Relaxed structures: Rh on InAlP2(001)

The contact is strained to fit the semiconductor's face, in one or more orientations, and the learned potential PET-MAD chose the terminations. DFT then relaxed each cell, with the semiconductor's middle held.

A periodic cell with two interfaces (Al16In16P38Rh54), relaxed in r2SCAN:
124
Lattice="8.0236 0 0 0 8.0236 0 3.5388 3.4491 34.6271" pbc="T T T"
P 2.006 0 0
P 6.018 0 0
P 2.006 4.012 0
P 6.018 4.012 0
In 2.006 2.006 1.552
In 6.018 2.006 1.552
In 2.006 6.018 1.552
In 6.018 6.018 1.552
P 4.012 2.006 3.104
P 8.024 2.006 3.104
P 4.012 6.018 3.104
P 8.024 6.018 3.104
Al 4.012 4.012 4.398
Al 8.024 4.012 4.398
Al 4.012 8.024 4.398
Al 8.024 8.024 4.398
P 6.032 3.923 5.698
P 1.996 4.026 5.684
P 1.985 8.058 5.696
P 6.037 8.115 5.723
In 6.042 6.017 7.096
In 1.927 6.05 7.212
In 1.9 2.046 7.251
In 6.072 2.034 7.462
P 3.892 1.969 8.746
P 4.03 5.772 8.676
P 7.94 5.591 8.851
P 8.119 2.039 9.031
Al 4.164 7.916 9.81
Rh 4.373 3.897 9.879
Al 7.922 7.834 9.946
Rh 1.927 6.098 10.1
Rh 5.994 6.241 10.175
Rh 7.668 3.94 10.442
Al 2.139 3.64 10.86
Rh 3.622 1.701 11.341
Rh 8.804 1.606 11.394
P 5.77 2.891 11.453
Rh 6.186 8.701 11.596
Rh 3.974 7.038 12.096
Rh 8.047 6.63 12.183
P 2.17 5.764 12.399
P 5.865 5.792 12.426
Rh 4.117 4.244 12.611
Al 8.023 3.645 12.988
P 7.974 8.699 13.303
P 3.867 8.931 13.411
Rh 1.945 2.106 13.924
Rh 5.951 2.125 13.879
Rh 1.983 7.445 14.044
Rh 6.015 7.442 14.085
Rh 1.984 4.721 14.308
Rh 6.092 4.753 14.358
Rh 8.034 3.445 15.529
Rh 4.006 3.456 15.491
Rh 8.015 8.785 15.516
Rh 4.017 6.048 15.603
Rh 8.04 6.076 15.572
Rh 4.024 8.724 15.576
Rh 2.011 2.077 16.823
Rh 6.025 2.098 16.799
Rh 2.014 7.436 16.837
Rh 6.032 7.434 16.849
Rh 2.012 4.745 16.893
Rh 6.031 4.779 16.921
Rh 4.029 3.417 18.144
Rh 8.016 3.415 18.169
Rh 4.015 6.11 18.224
Rh 8.044 6.104 18.174
Rh 4.037 8.784 18.202
Rh 8.035 8.763 18.187
Rh 2.014 2.07 19.446
Rh 6.006 2.06 19.476
Rh 2.031 7.464 19.468
Rh 6.013 7.461 19.496
Rh 5.956 4.714 19.57
Rh 2.009 4.799 19.583
Rh 8.003 3.392 20.719
Rh 3.935 3.358 20.809
Rh 8.038 6.112 20.808
Rh 8.065 8.777 20.81
Rh 4.016 8.718 20.857
Rh 3.991 6.048 21.163
P 6.152 5.416 21.797
P 2.275 4.553 21.857
Rh 6.117 7.626 22.157
In 9.987 7.483 22.319
Rh 10.005 2.247 22.369
Rh 5.904 3.342 22.621
P 7.665 10.055 22.634
P 4.202 9.852 22.769
Rh 8.367 4.528 23.081
Rh 8.146 8.422 24.101
Rh 2.609 5.375 24.17
In 4.633 7.038 24.2
P 8.495 6.14 24.703
Rh 5.455 9.438 24.695
In 9.743 10.422 25.032
In 5.519 4.049 25.081
P 7.281 9.197 26.154
P 3.589 5.397 26.312
P 3.742 9.423 26.276
P 7.242 5.446 26.393
Rh 9.435 4.61 26.582
Al 7.613 3.162 27.503
Al 3.504 7.469 27.595
Al 3.653 3.304 27.663
Al 7.41 7.431 27.704
P 5.674 3.44 28.925
P 9.625 3.49 28.875
P 9.501 7.457 28.897
P 5.441 7.459 28.992
In 5.545 5.455 30.487
In 9.556 5.455 30.487
In 5.545 9.467 30.487
In 9.556 9.467 30.487
P 3.539 5.455 32.039
P 7.551 5.455 32.039
P 3.539 9.467 32.039
P 7.551 9.467 32.039
Al 3.539 3.449 33.333
Al 7.551 3.449 33.333
Al 3.539 7.461 33.333
Al 7.551 7.461 33.333

A periodic cell with two interfaces (Al16In16P37Rh60), relaxed in r2SCAN:
129
Lattice="8.0236 0 0 0 8.0236 0 0.6993 -2.2356 36.0849" pbc="T T T"
P 2.006 0 0
P 6.018 0 0
P 2.006 4.012 0
P 6.018 4.012 0
In 2.006 2.006 1.552
In 6.018 2.006 1.552
In 2.006 6.018 1.552
In 6.018 6.018 1.552
P 4.012 2.006 3.104
P 8.024 2.006 3.104
P 4.012 6.018 3.104
P 8.024 6.018 3.104
Al 4.012 0 4.398
Al 8.024 0 4.398
Al 4.012 4.012 4.398
Al 8.024 4.012 4.398
P 1.997 4.056 5.628
P 2.018 0.078 5.726
P 6.019 4.007 5.692
P 6.001 0.109 5.782
In 5.886 6.039 7.191
In 2.006 6.065 7.203
In 2.188 2.14 7.271
In 5.82 2.167 7.438
P 8.101 1.44 8.816
P 8.155 5.073 8.765
P 3.879 5.174 8.772
P 3.954 0.718 9.035
Rh 3.778 2.993 9.374
Al 7.611 7.318 9.676
Al 1.454 3.311 9.936
Rh 5.979 5.34 9.854
Rh 6.038 1.277 10.093
Al 4.971 7.232 10.827
Rh 3.233 5.505 10.904
Rh 0.553 1.204 11.124
Rh 0.449 5.4 11.076
Rh 3.321 0.86 11.246
P 1.701 7.245 11.664
Al 3.968 3.285 11.906
P 6.394 5.607 12.222
P 6.452 0.883 12.299
P 1.045 3.283 12.419
Rh 7.881 -0.746 13.241
Rh 5.147 -0.748 13.327
Rh 2.458 4.666 13.6
Rh 2.486 -0.71 13.743
Rh 2.455 1.965 13.689
Rh 5.095 1.952 13.711
Rh 5.096 4.601 13.727
Rh 7.783 4.618 13.734
Rh 7.803 1.956 13.764
Rh 1.138 0.605 15.611
Rh 3.823 0.605 15.602
Rh 6.473 0.58 15.624
Rh 3.755 3.295 15.638
Rh 6.444 3.291 15.634
Rh 1.133 5.981 15.593
Rh 3.809 5.974 15.583
Rh 6.456 6.008 15.616
Rh 1.13 3.299 15.653
Rh 2.474 -0.728 17.52
Rh 7.813 -0.718 17.505
Rh 5.125 1.962 17.517
Rh 7.812 1.95 17.517
Rh 5.125 4.642 17.522
Rh 7.796 4.637 17.495
Rh 5.133 -0.725 17.554
Rh 2.451 1.943 17.561
Rh 2.433 4.636 17.553
Rh 1.104 0.61 19.445
Rh 3.775 0.643 19.42
Rh 6.468 0.628 19.415
Rh 3.813 3.305 19.428
Rh 6.47 3.301 19.439
Rh 6.502 5.944 19.435
Rh 1.091 5.962 19.439
Rh 3.785 5.951 19.439
Rh 1.114 3.288 19.455
Rh 5.102 -0.753 21.256
Rh 2.401 -0.688 21.336
Rh 7.794 1.924 21.3
Rh 7.745 -0.721 21.439
Rh 7.861 4.606 21.443
Rh 2.502 4.683 21.404
Rh 2.419 1.993 21.527
Rh 5.141 1.967 21.471
Rh 5.21 4.654 21.453
P 3.83 0.505 22.74
P 3.807 3.425 22.812
P 1.104 6.131 22.891
P 5.155 6.061 23.326
P 0.709 2.065 23.382
Rh 6.75 3.093 23.446
Rh 5.997 0.276 23.529
Rh 3.103 -1.294 23.987
Rh 1.437 4.154 23.979
Rh 7.15 5.774 24.142
Rh 0.676 0.008 24.191
Rh 2.843 1.808 24.298
Rh 4.545 4.286 24.698
In 6.954 3.866 26.027
In 6.741 -0.399 26.091
In 2.62 -0.026 26.297
In 2.594 3.588 26.384
P 4.748 -0.213 27.723
P 4.808 3.827 27.676
P 0.624 -0.244 27.857
P 0.625 3.75 27.913
Al 4.747 1.806 29.01
Al 4.717 5.803 29.034
Al 0.683 5.796 29.149
Al 0.668 1.731 29.169
P 2.738 1.778 30.372
P 6.682 1.778 30.422
P 2.723 5.786 30.385
P 6.687 5.789 30.409
In 2.705 -0.23 31.945
In 6.717 -0.23 31.945
In 2.705 3.782 31.945
In 6.717 3.782 31.945
P 0.699 -0.23 33.497
P 4.711 -0.23 33.497
P 0.699 3.782 33.497
P 4.711 3.782 33.497
Al 0.699 1.776 34.791
Al 4.711 1.776 34.791
Al 0.699 5.788 34.791
Al 4.711 5.788 34.791

A periodic cell with two interfaces (Al24In24P55Rh101), relaxed in r2SCAN:
204
Lattice="-8.0236 0 0 -4.0118 -12.0354 0 2.6719 3.5323 37.9216" pbc="T T T"
P -10.029 -8.024 0
P -6.018 -8.024 0
P -6.018 -4.012 0
P -2.006 -4.012 0
P -6.018 0 0
P -2.006 0 0
In -10.029 -10.03 1.552
In -6.018 -10.03 1.552
In -6.018 -6.018 1.552
In -2.006 -6.018 1.552
In -6.018 -2.006 1.552
In -2.006 -2.006 1.552
P -8.024 -10.03 3.104
P -4.012 -10.03 3.104
P -8.024 -6.018 3.104
P -4.012 -6.018 3.104
P -8.024 -2.006 3.104
P -4.012 -2.006 3.104
Al -8.024 -8.024 4.398
Al -4.012 -8.024 4.398
Al -8.024 -4.012 4.398
Al -4.012 -4.012 4.398
Al -4.012 0 4.398
Al 0 0 4.398
P -10.023 -8.015 5.714
P -6.019 -8.034 5.704
P -2.014 -4.092 5.686
P -6.019 -4.048 5.71
P -6.01 0.019 5.718
P -2.016 0.089 5.67
In -2.014 -1.999 7.041
In -6.088 -2.019 7.199
In -9.932 -10.005 7.296
In -6.002 -9.998 7.324
In -6.038 -6.061 7.293
In -2.058 -6.046 7.336
P -3.943 -10.061 8.741
P -8.044 -5.952 8.807
P -3.892 -1.966 8.834
P -7.962 -9.942 8.935
P -4.063 -6.046 8.905
P -0.319 -1.825 8.959
Rh -6.19 -2.031 9.824
Al -4.48 -3.964 10.072
Al -7.948 -3.991 10.153
Al -3.994 -0.035 10.171
Al -3.899 -8.317 10.3
Al -7.94 -7.78 10.318
Al 0.244 0.189 10.319
Rh -2.077 -2.43 10.351
Rh -3.93 -6.09 11.381
Rh -7.9 -9.934 11.458
Rh -1.931 0.081 11.605
Rh -5.84 -8.086 11.836
Rh -9.964 -8.037 11.848
Rh -5.792 0.02 11.805
Rh -6.328 -4.004 11.999
Rh -7.857 -1.667 12.14
Rh -3.844 -10.086 12.187
Rh -7.849 -6.295 12.363
Rh -1.063 -3.974 12.369
Rh -3.699 -3.533 12.383
P -5.382 -1.999 12.626
P -2.208 -1.846 12.666
P -6.115 -10.101 12.843
P -2.153 -5.938 12.769
P -9.626 -10.062 12.884
P -5.593 -6.01 12.854
Rh -3.84 -6.829 14.321
Rh -7.857 -9.28 14.398
Rh -5.186 0.349 14.539
Rh -2.478 0.305 14.457
Rh 0.183 0.343 14.542
Rh -5.123 -9.237 14.633
Rh -9.18 -6.907 14.625
Rh -7.811 -4.499 14.618
Rh -5.152 -4.454 14.582
Rh -2.47 -4.479 14.643
Rh -6.523 -2.055 14.566
Rh -1.099 -2.067 14.595
Rh -3.837 -1.999 14.57
Rh -2.589 -9.219 14.664
Rh -6.539 -6.914 14.672
Rh -3.843 -10.152 16.785
Rh -9.187 -10.111 16.766
Rh -6.52 -10.123 16.751
Rh -7.865 -7.772 16.799
Rh -5.178 -7.677 16.786
Rh -2.499 -7.675 16.792
Rh -6.501 -5.312 16.801
Rh -3.83 -5.293 16.753
Rh -1.147 -5.304 16.808
Rh -7.834 -2.949 16.805
Rh -5.172 -2.859 16.784
Rh -2.482 -2.858 16.796
Rh -6.511 -0.49 16.753
Rh -3.826 -0.475 16.754
Rh -1.157 -0.488 16.752
Rh -3.844 -8.553 18.943
Rh -6.515 -8.528 18.938
Rh -3.823 -3.738 18.925
Rh -5.177 -1.295 18.917
Rh -2.487 -1.31 18.947
Rh 0.17 -1.324 18.931
Rh -6.515 1.102 18.936
Rh -3.848 1.097 18.913
Rh -1.184 1.09 18.918
Rh -9.203 -8.535 18.97
Rh -7.851 -6.139 18.966
Rh -5.159 -6.118 18.96
Rh -2.498 -6.12 18.962
Rh -6.492 -3.718 18.969
Rh -1.157 -3.737 18.971
Rh -7.856 -9.402 21.093
Rh -5.194 -9.373 21.096
Rh -2.511 -9.35 21.141
Rh -6.51 -6.965 21.091
Rh -3.835 -6.968 21.107
Rh -9.195 -6.948 21.146
Rh -7.837 -4.546 21.147
Rh -5.145 -4.545 21.104
Rh -6.504 -2.114 21.098
Rh -3.835 -2.145 21.08
Rh -1.158 -2.142 21.11
Rh -5.202 0.246 21.095
Rh -2.508 0.259 21.107
Rh 0.144 0.281 21.087
Rh -2.495 -4.559 21.161
Rh -7.862 -7.809 23.238
Rh -3.843 -0.567 23.214
Rh -5.156 -7.762 23.274
Rh -6.484 -5.342 23.295
Rh -7.835 -2.965 23.288
Rh -2.493 -2.99 23.342
Rh -5.168 -2.936 23.304
Rh -6.528 -0.577 23.343
Rh -5.204 1.836 23.336
Rh 0.127 1.842 23.273
Rh -3.804 -5.412 23.355
Rh -1.194 -0.559 23.372
Rh -2.551 1.805 23.358
Rh -2.49 -7.754 23.453
Rh -1.164 -5.356 23.495
P -5.195 -9.224 24.976
P -7.39 -6.526 25
P -5.02 -4.178 25.184
P -1.153 -3.497 25.156
P -9.488 -8.989 25.267
Rh -3.821 -2.023 25.53
P -5.672 -0.819 25.482
P -2.018 -0.541 25.487
Rh 1.258 1.093 25.522
Rh 0.09 -1.573 25.629
Rh -3.923 0.721 25.6
Rh -5.247 -6.412 25.678
Rh -7.296 -8.647 25.93
Rh -7.231 -4.409 25.927
Rh -1.318 -6.663 25.997
Rh -2.954 -4.585 25.97
Rh -3.463 -8.401 26.165
Rh -1.304 1.281 26.548
In -7.266 -6.345 27.944
In -3.442 -6.336 27.979
In -3.309 -2.858 28.019
In -7.348 -2.674 28.007
In -3.401 1.775 28.133
Rh -9.321 -8.226 28.186
In 0.739 1.791 28.171
P -5.335 -2.516 29.579
P -1.332 -2.469 29.593
P -5.362 -6.462 29.654
P -1.355 -6.459 29.669
P -5.336 1.53 29.727
P -1.343 1.521 29.66
Al -5.357 -8.483 30.928
Al -5.366 -4.474 30.946
Al -1.341 -4.431 30.917
Al -5.338 -0.548 30.928
Al -1.337 -0.492 30.92
Al -9.366 -8.449 30.959
P -7.352 -8.499 32.238
P -3.357 -8.501 32.236
P -7.373 -4.49 32.236
P -3.344 -4.491 32.228
P -3.339 -0.485 32.228
P 0.674 -0.486 32.22
In -7.358 -6.497 33.781
In -3.346 -6.497 33.781
In -7.358 -2.485 33.781
In -3.346 -2.485 33.781
In -3.346 1.526 33.781
In 0.666 1.526 33.781
P -5.352 -6.497 35.333
P -1.34 -6.497 35.333
P -5.352 -2.485 35.333
P -1.34 -2.485 35.333
P -5.352 1.526 35.333
P -1.34 1.526 35.333
Al -9.364 -8.503 36.627
Al -5.352 -8.503 36.627
Al -5.352 -4.491 36.627
Al -1.34 -4.491 36.627
Al -5.352 -0.479 36.627
Al -1.34 -0.479 36.627
